Relaxed structures: amorphous Ge40Te53S7

A learned potential made each cell by melting and quenching, and DFT then relaxed it at 0 K.

A cell of the glass, with its volume free (40 Ge, 7 S and 53 Te atoms), relaxed in r2SCAN+rVV10:
100
Lattice="14.7681 0 0 0 14.7681 0 0 0 14.7681" pbc="T T T"
Ge 5.176 7.2 0.019
Ge 3.41 10.249 0.099
Te 7.68 6.181 0.221
Te 12.208 8.734 0.338
Te 8.823 1.102 0.549
S 3.856 5.44 0.471
Ge 14.41 7.317 0.545
Ge 8.109 9.518 0.634
Te 0.872 3.284 0.891
Te 7.979 12.261 0.952
Te 11.787 13.101 0.99
Ge 5.533 3.95 1.107
Ge 13.867 1.368 1.304
Te 5.527 9.25 1.638
Te 1.445 8.781 1.664
Te 3.306 0.179 2.269
Ge 10.613 0.333 2.303
Te 14.435 5.404 2.445
Te 0.326 14.114 2.683
Ge 4.055 2.715 2.877
Ge 7.634 6.077 2.888
Ge 2.321 6.38 2.897
Te 12.119 2.328 3.024
Ge 6.931 13.59 3.045
Te 2.949 11.529 3.34
S 8.583 4.211 3.587
S 5.484 6.113 3.728
Te 11.926 7.381 3.923
Te 8.488 8.251 4.138
Ge 13.157 12.855 4.312
Te 9.216 14.464 4.375
Te 2.156 3.619 4.524
Te 14.55 10.64 4.629
Te 6.996 11.428 4.645
Te 10.662 11.466 4.573
Ge 3.676 13.741 4.631
Te 5.809 1.9 4.701
Ge 5.959 8.057 4.899
Ge 3.866 9.59 4.937
Ge 0.051 1.33 5.116
Ge 11.875 5.099 5.41
Te 2.015 7.706 5.416
Ge 12.35 9.539 5.368
Ge 7.216 4.194 5.547
Ge 5.368 12.658 6.177
S 13.994 5.426 6.446
Te 2.179 0.169 6.503
Ge 11.028 0.991 6.457
Ge 3.777 5.83 6.537
Ge 3.658 2.593 6.603
Te 13.384 14.121 6.623
Ge 14.309 3.252 6.898
Te 10.096 6.211 7.124
Te 8.429 2.292 7.181
Te 3.696 10.936 7.179
Ge 10.255 11.394 7.306
Te 5.707 7.55 7.499
S 6.18 14.188 7.599
Te 12.06 9.651 7.962
Ge 10.044 3.954 8.345
Te 10.322 13.858 8.403
Te 12.247 2.441 8.531
Te 8.002 10.656 8.505
Te 1.485 3.289 8.725
Ge 7.192 5.407 8.874
Te 2.319 5.956 8.891
Ge 7.766 13.198 8.898
S 5.549 3.682 9.115
Te 0.702 13.076 9.55
Te 4.144 0.79 10.052
Te 12.976 5.582 10.06
Te 0.659 9.109 10.095
Ge 4.39 5.044 10.417
Te 4.638 11.292 10.422
Ge 3.018 13.321 10.732
Te 9.176 3.68 10.836
Te 6.183 6.756 11.051
Ge 14.621 11.293 11.269
Te 7.62 14.122 11.351
Ge 13.938 7.517 11.491
Te 12 11.269 11.606
Te 9.877 7.652 11.692
Ge 11.054 5.298 11.832
S 3.036 4.141 11.961
Te 11.725 0.619 12.314
Ge 3.731 2.037 12.323
Ge 6.233 12.078 12.336
Ge 12.059 8.809 12.506
Te 7.824 10.037 12.722
Te 3.963 8.498 12.897
Ge 2.605 13.358 13.139
Te 0.452 6.112 13.218
Ge 10.074 2.486 13.321
Te 1.526 0.982 13.371
Te 0.856 11.483 13.714
Ge 9.767 13.655 13.783
Te 5.805 2.122 13.851
Ge 13.48 14.514 14.157
Te 11.548 4.466 14.274
Te 4.891 12.98 14.414

A cell of the glass, with its volume free (40 Ge, 7 S and 53 Te atoms), relaxed in r2SCAN+rVV10:
100
Lattice="14.5679 0 0 0 14.5679 0 0 0 14.5679" pbc="T T T"
Te 7.98 5.526 0.637
Ge 6.297 0.248 0.666
Te 11.977 10.891 0.73
Te 1.169 5.051 0.92
Te 12.358 6.998 0.999
Te 7.962 12.521 1.299
Te 4.01 11.752 1.505
Te 4.296 7.524 1.605
Ge 9.744 2.629 1.708
Ge 2.844 3.194 1.794
Te 14.333 12.913 1.845
Ge 6.294 3.866 1.922
Ge 1.564 0.956 2.121
Ge 13.206 4.308 2.088
Ge 10.052 6.186 2.123
Te 0.791 9.113 2.103
Te 11.386 0.491 2.545
Te 7.444 1.775 2.977
Ge 1.81 6.769 2.965
S 7.971 9.528 3.277
Te 11.445 10.25 3.365
Te 13.759 1.894 3.568
Te 4.341 4.354 3.634
Ge 3.978 9.37 3.61
Te 3.445 14.494 3.721
Te 10.606 4.235 3.759
Ge 9.211 7.765 3.829
Ge 13.696 8.982 4.069
Ge 1.941 12.283 4.063
Te 13.798 6.406 4.526
Ge 6.238 8.67 4.481
Te 7.2 6.13 4.65
Ge 10.609 13.604 4.895
Te 3.126 7.565 5.597
Te 7.866 14.333 5.55
Te 1.254 3.571 5.664
Te 4.126 11.679 5.942
Te 0.354 13.798 5.948
Te 10.368 7.761 6.15
Ge 13.173 3.551 6.304
Te 14.546 9.939 6.374
Ge 12.792 12.142 6.351
Te 11.561 1.058 6.503
Ge 7.028 2.35 6.505
S 6.608 9.281 6.652
S 9.547 11.296 6.79
Ge 0.32 7.092 7.031
Te 9.236 4.024 7.221
Ge 4.392 9.271 7.217
Te 3.882 0.912 7.297
Ge 8.031 6.683 7.264
Ge 2.503 13.233 7.359
Ge 8.589 13.1 7.734
Te 4.48 5.104 7.993
Ge 1.702 4.718 8.066
Ge 10.928 10.063 8.24
Te 12.524 6.561 8.599
Ge 10.599 14.349 8.571
S 6.91 1.603 8.748
Ge 2.235 2.362 8.889
Te 13.378 3.688 9.119
Te 12.347 12.437 9.086
Te 14.565 0.972 9.17
Te 6.672 12.264 9.219
Ge 8.436 3.023 9.513
S 1.166 8.062 9.721
Te 4.937 9.212 9.798
Ge 4.797 14.305 9.807
Te 2.509 12.545 9.86
Te 9.005 9.372 10.058
Ge 4.739 4.423 10.473
Te 10.341 1.407 10.635
Ge 13.821 7.372 10.715
Ge 2.974 8.117 11.122
Te 3.421 2.242 11.227
Te 7.21 4.582 11.247
Ge 7.785 14.484 11.41
Ge 1.095 14.538 11.496
S 12.779 9.158 11.627
Te 10.438 5.892 11.743
Ge 10.625 8.488 11.872
Te 9.464 12.427 12.193
S 14.369 5.894 12.309
Te 3.817 6.016 12.384
Te 14.016 12.609 12.404
Te 5.407 13.345 12.709
Te 2.019 9.694 12.961
Te 6.386 9.199 13.167
Ge 12.394 5.548 13.367
Ge 7.235 11.67 13.463
Te 8.241 1.466 13.719
Te 0.391 1.692 13.856
Te 2.681 0.001 14.185
Te 12.148 3.141 14.255
Te 9.787 9.225 14.259
Ge 13.08 14.296 14.363
Te 4.788 3.043 14.504
Ge 1.504 12.152 14.473
Ge 9.896 13.935 14.518
Ge 4.141 9.609 14.553

A cell of the glass, with its volume free (40 Ge, 7 S and 53 Te atoms), relaxed in r2SCAN+rVV10:
100
Lattice="14.7322 0 0 0 14.7322 0 0 0 14.7322" pbc="T T T"
Ge 6.89 8.371 0.193
Te 3.432 8.506 0.271
Te 7.828 1.894 0.549
Te 10.278 5.246 0.499
Ge 4.7 13.681 0.456
Te 14.355 3.881 0.697
Ge 1.226 6.215 0.691
Te 11.982 12.251 0.685
Ge 2.273 10.994 0.771
Ge 9.197 14.184 0.863
Ge 2.011 2.558 1.031
Ge 6.622 10.683 1.434
Te 0.994 14.084 1.402
Te 3.798 4.677 1.548
Te 11.782 1.347 1.894
Ge 9.801 3.057 1.865
Ge 12.934 8.515 2.179
Ge 10.447 8.93 2.33
Te 4.412 11.84 2.484
Ge 13.848 12.489 2.465
Te 0.08 10.086 3.126
Te 4.575 1.03 3.357
Ge 7.996 11.382 3.484
Te 12.933 6.307 3.596
Te 6.374 7.718 3.58
Te 8.252 14.03 3.597
Ge 2.062 0.27 3.714
Te 9.638 6.792 3.687
S 10.163 10.703 3.69
Ge 3.538 3.417 3.828
Ge 10.875 14.722 3.987
Te 1 2.694 4.138
Te 0.894 6.079 4.183
Te 8.706 3.16 4.264
Te 3.806 8.364 4.44
Te 12.891 13.255 4.755
Te 1.927 12.871 5.288
S 4.775 4.37 5.49
Te 10.749 2.009 5.657
Te 6.74 11.203 5.837
Ge 7.241 8.641 5.882
Ge 9.633 7.996 6.095
Ge 4.091 6.431 6.194
Te 11.536 9.722 6.531
Ge 0.112 7.279 6.617
S 3.092 1.456 6.835
Te 14.093 1.176 6.957
Te 13.171 4.969 7.047
Te 1.576 10.138 7.26
Ge 1.647 14.548 7.267
Ge 0.827 3.589 7.409
Te 7.085 1.168 7.46
Te 10.047 13.008 7.49
Te 6.112 7.17 7.708
Te 2.216 6.216 7.986
Te 7.917 3.766 8.116
S 13.267 11.751 8.231
Te 9.868 6.643 8.33
Ge 4.566 2.318 8.404
Ge 4.003 9.922 8.43
Ge 8.719 10.869 8.596
Ge 5.397 13.404 8.567
Ge 11.564 8.605 8.901
Ge 12.826 0.235 9.085
Ge 8.815 0.016 9.28
Ge 0.486 11.469 9.265
Ge 12.968 4.06 9.533
Ge 1.954 13.55 9.534
Te 11.147 2.183 9.62
S 3.821 11.941 9.587
Te 13.909 7.648 9.73
Ge 11.715 12.709 9.716
S 0.402 3.569 9.794
Te 4.139 0.4 10.298
Te 7.376 12.643 10.285
Te 4.669 4.919 10.5
Ge 7.063 3.964 10.61
Te 3.002 8.557 10.694
Te 10.519 10.161 10.679
Te 0.101 0.491 10.9
Ge 0.539 9.582 10.902
Te 7.033 1.546 11.598
Te 12.202 5.453 11.706
S 8.222 5.321 11.983
Te 13.92 12.827 12.053
Te 6.651 9.248 12.367
Te 1.582 5.84 12.697
Ge 0.218 3.446 12.79
Ge 10.074 4.261 12.766
Ge 4.157 9.728 12.815
Te 10.388 14.357 12.761
Ge 9.201 1.907 12.997
Te 2.715 2.132 13.136
Ge 3.965 4.561 13.129
Te 3.35 12.228 13.182
Te 14.546 10.128 13.432
Ge 12.832 14.428 14.035
Te 7.162 12.683 14.448
Te 13.527 7.675 14.468
Te 9.515 9.169 14.671

A cell of the glass, with its volume free (40 Ge, 7 S and 53 Te atoms), relaxed in r2SCAN+rVV10:
100
Lattice="14.65 0 0 0 14.65 0 0 0 14.65" pbc="T T T"
S 1.194 12.141 0.117
Te 0.18 0.476 0.523
Te 10.859 8.117 0.637
Te 8.451 4.632 0.758
Te 0.09 8.778 0.939
Ge 8.143 7.367 0.964
Ge 9.468 12.725 1.009
Ge 1.85 4.659 1.131
Te 4.857 7.084 1.247
Te 10.676 0.492 1.429
Ge 0.097 2.903 1.431
Te 12.447 4.008 1.362
Ge 4.341 4.571 1.411
Te 7.022 10.099 1.702
Ge 1.126 10.936 2.03
Te 6.868 12.885 2.036
Ge 12.931 6.362 2.757
Ge 0.981 14.468 2.925
Te 1.034 6.263 3.029
Te 3.485 10.939 2.991
Ge 10.926 9.181 3.124
Ge 9.378 2.725 3.242
Te 3.632 14.398 3.159
Te 10.507 11.811 3.368
S 7.371 1.31 3.685
Te 14.372 12.262 3.828
Te 0.543 2.314 4.029
Te 4.692 4.248 3.986
Te 8.985 7.805 4.226
Ge 3.223 2.072 4.316
Te 13.185 9.104 4.451
Ge 7.951 12.086 4.537
Te 11.053 0.829 4.659
Te 5.173 7.804 4.685
Te 12.161 5.084 5.139
Ge 8.594 14.549 5.091
S 8.53 4.107 5.243
Ge 2.471 11.742 5.454
Ge 6.653 2.706 5.612
Ge 6.841 9.69 5.768
Te 1.795 5.338 6.313
Ge 10.05 6.427 6.266
Ge 3.289 7.567 6.396
Te 5.199 11.814 6.484
Ge 13.627 7.013 6.551
Te 1.501 9.41 6.608
Ge 9.955 2.923 6.753
Te 3.371 1.445 6.868
Te 9.511 11.046 7.089
Te 8.068 0.94 7.49
Te 14.324 1.249 7.872
Te 11.476 8.223 7.861
Ge 10.835 13.567 7.881
Ge 3.074 3.812 8.001
Te 6.986 8.315 8.205
Te 13.061 11.905 8.167
Te 5.455 4.756 8.437
Ge 4.599 7.249 8.464
Te 13.487 4.803 8.6
Te 2.399 12.675 8.597
Ge 6.443 12.725 8.69
Te 9.197 4.923 8.848
Ge 0.075 13.668 9.111
Te 11.811 1.531 9.159
Ge 11.458 6.162 9.451
Ge 9.267 10.928 9.678
Ge 4.438 13.571 10.035
Te 1.76 3.085 10.219
Te 6.706 10.426 10.302
Te 5.284 1.419 10.356
Te 2.871 7.722 10.364
Te 9.875 13.331 10.476
S 10.671 9.733 11.003
Te 9.43 3.115 11.065
Ge 14.378 5.068 11.14
Ge 12.266 11.789 11.086
Ge 3.117 10.269 11.275
Te 0.362 9.894 11.455
Ge 12.586 1.213 11.68
Te 14.452 14.055 11.709
Te 11.853 6.591 11.963
Te 5.792 4.547 12.112
Ge 3.179 4.064 12.236
S 13.417 3.178 12.442
Te 3.551 13.216 12.483
Te 7.283 12.199 12.66
Ge 4.544 0.935 12.798
Te 7.552 7.959 12.927
Ge 11.135 4.1 13.068
Te 10.377 0.957 13.2
Ge 4.682 7.246 13.176
Ge 9.856 10.235 13.388
Te 1.814 5.995 13.482
S 2.945 2.314 13.639
S 4.052 9.672 13.579
Ge 6.27 10.104 13.823
Ge 14.36 10.68 13.845
Te 12.037 11.931 13.998
Te 6.541 1.123 14.461
Ge 6.156 3.684 14.589

A cell of the glass, with its volume free (40 Ge, 7 S and 53 Te atoms), relaxed in r2SCAN+rVV10:
100
Lattice="14.5459 0 0 0 14.5459 0 0 0 14.5459" pbc="T T T"
Te 5.009 4.619 0.005
Ge 10.461 6.458 0.348
Te 8.93 4.375 0.39
Ge 1.449 4.242 0.621
Ge 8.677 14.074 0.614
Ge 7.599 9.703 1.177
Te 13.439 4.275 1.408
Te 3.262 11.732 1.54
Ge 0.502 11.393 1.657
Te 7.147 1.539 1.765
Ge 13.719 1.223 1.929
Te 1.905 1.871 1.924
Te 5.607 8.135 2.015
Te 11.57 10.882 1.985
Te 10.866 0.194 2.223
Te 10.588 6.655 2.946
Te 8.766 10.81 3.246
Ge 4.218 3.583 3.279
Te 2.423 5.772 3.262
Ge 4.293 10.065 3.296
Ge 6.561 13.542 3.289
Te 14.479 13.504 3.286
S 14.096 8.08 3.496
Ge 11.949 8.778 3.523
Ge 9.017 1.366 3.683
Te 6.655 4.813 3.717
Ge 0.657 10.043 3.846
Ge 11.936 12.758 4.065
Ge 14.34 5.16 4.246
Te 4.261 0.092 4.277
S 2.68 9.347 4.697
Te 6.21 11.034 4.87
Te 14.488 2.476 5.014
Te 10.013 3.412 5.014
S 8.066 14.343 5.021
Ge 6.217 1.732 5.772
Te 3.555 3.107 5.922
Ge 3.006 5.661 5.881
Te 8.66 7.375 5.934
Ge 11.802 9.437 5.928
Te 13.917 10.996 6.017
Ge 12.163 2.414 6.181
Ge 6.708 5.627 6.172
Ge 4.25 12.927 6.373
Te 11.818 14.477 6.705
Te 4.819 7.31 6.777
Te 0.657 6.157 6.85
Te 9.926 10.997 6.97
Te 1.667 13.848 6.988
Ge 7.636 9.435 7.492
Te 12.197 7.598 7.692
Te 5.742 0.15 7.939
Te 7.341 3.762 7.893
Ge 0.963 3.707 8.138
Ge 9.891 6.232 8.145
Te 2.548 9.95 8.447
Te 12.461 3.78 8.53
Ge 3.204 1.063 8.594
Te 9.775 0.547 8.682
Ge 1.633 12.34 9.14
Ge 10.738 9.876 9.519
S 2.081 5.213 9.62
Te 8.608 8.153 9.792
Te 14.07 0.516 9.925
Ge 5.961 5.067 9.882
Te 5.981 11.439 9.869
Ge 11.756 1.653 10.036
Te 13.806 12.11 10.265
Ge 4.089 9.805 10.547
Te 14.396 9.097 10.654
Te 9.35 11.949 10.731
Te 3.156 13.834 10.652
S 4.826 3.029 10.788
Te 7.726 0.591 11.073
Te 11.144 6.659 11.299
Ge 3.034 4.334 11.409
S 7.721 4.707 11.433
Te 13.559 5.352 11.842
Ge 7.481 10.299 11.789
Te 5.51 7.889 11.925
Ge 12.005 9.164 11.931
S 3.115 10.883 12.282
Te 11.01 2.654 12.372
Ge 6.515 2.704 12.578
Te 1.283 2.817 12.621
Te 11.122 12.937 12.638
Ge 3.713 6.189 12.934
Ge 9.519 0.577 12.984
Ge 0.886 9.896 13.007
Ge 7.23 5.891 13.405
Te 1.119 13.394 13.696
Te 5.075 0.36 13.759
Te 13.436 0.474 13.8
Te 9.232 8.627 13.929
Ge 2.639 0.964 14.081
Ge 4.279 9.7 14.114
Te 6.551 11.558 14.119
Ge 12.838 6.151 14.216
Te 1.957 7.625 14.21
Te 13.156 8.732 14.458

A cell of the glass, with its volume free (40 Ge, 7 S and 53 Te atoms), relaxed in r2SCAN+rVV10:
100
Lattice="14.4626 0 0 0 14.4626 0 0 0 14.4626" pbc="T T T"
Ge 0.028 10.197 0.048
Ge 8.25 13.619 0.064
Te 11.694 7.368 0.162
Ge 5.33 7.344 0.334
Te 1.203 1.226 0.462
Te 4.381 2.735 0.785
Te 11.682 0.292 1.059
S 8.982 11.78 1.145
Te 1.489 11.922 1.329
Ge 2.204 4.559 1.385
Te 13.616 3.867 1.514
Te 7.619 7.981 1.532
Te 13.996 8.189 1.577
Te 3.113 7.286 1.75
Te 5.207 11.136 1.835
Te 7.499 0.666 2.023
Te 9.298 4.273 2.056
Ge 11.646 5.444 2.065
Ge 3.256 0.618 2.163
Ge 11.907 12.317 2.296
Ge 13.764 1.204 2.572
Te 5.683 3.784 2.98
Ge 7.468 12.449 3.051
Ge 5.932 9.015 3.325
Ge 9.94 1.146 3.411
Te 10.346 8.821 3.457
Te 14.439 12.762 3.504
S 2.334 1.944 3.933
Ge 11.917 6.842 4.129
Ge 3.316 4.176 4.235
Ge 4.648 6.953 4.211
Te 10.351 12.991 4.608
Te 0.049 7.385 4.709
S 7.175 10.124 4.848
Te 2.867 10.784 4.785
Te 12.463 2.2 5.073
Te 7.555 6.305 5.321
Te 5.46 14.002 5.262
Te 8.161 2.206 5.415
Ge 8.865 8.683 5.724
Te 0.666 4.966 5.91
Ge 3.188 1.046 6.014
Ge 11.869 14.43 6.242
Te 3.486 8.452 6.269
Te 10.954 5.857 6.383
Ge 4.499 11.87 6.501
Te 4.575 3.346 6.57
S 13.893 13.474 6.629
Te 11.962 9.763 6.652
Ge 10.246 2.892 6.96
Ge 7.894 14.339 6.99
Ge 5.931 9.847 7.436
Ge 13.325 5.77 7.621
Te 8.493 11.431 7.787
Ge 13.438 11.586 7.764
Ge 7.398 6.146 7.969
Te 0.93 2.562 8.236
Ge 13.555 8.225 8.234
Te 2.706 12.952 8.217
Te 10.545 0.571 8.445
Ge 2.857 4.583 8.379
Te 1.057 10.12 8.541
Te 4.989 6.809 8.683
Te 8.424 3.885 8.964
S 8.689 7.635 9.084
Te 6.339 0.457 9.289
Ge 10.526 10.007 9.316
Te 13.296 3.898 9.509
S 5.319 10.745 9.789
Te 12.047 12.268 9.871
Te 1.625 6.85 9.999
Ge 10.135 6.042 10.086
Ge 7.481 11.294 10.168
Ge 1.134 0.348 10.328
Ge 4.315 13.02 10.357
Te 4.382 3.613 10.453
Te 12.296 8.188 10.601
Ge 14.02 10.672 11.196
Ge 7.475 13.504 11.165
Ge 9.655 2.143 11.251
Te 13.324 1.011 11.539
Te 3.239 1.372 11.689
Ge 3.467 5.855 11.834
Ge 6.416 6.392 11.835
Te 9.073 10.025 11.772
Te 1.562 12.636 11.974
Ge 0.029 6.916 12.252
Te 9.816 14.009 12.353
Te 7.453 2.765 12.727
Te 9.111 6.617 12.721
Te 5.237 8.818 12.653
Te 1.591 9.118 12.652
Te 11.512 3.33 12.835
Te 1.47 4.659 13.195
Te 5.938 13.075 13.292
Te 12.346 11.24 13.436
Ge 13.999 13.775 13.612
Ge 9.274 4.212 13.862
S 5.756 5.367 13.888
Ge 7.093 10.404 14.353
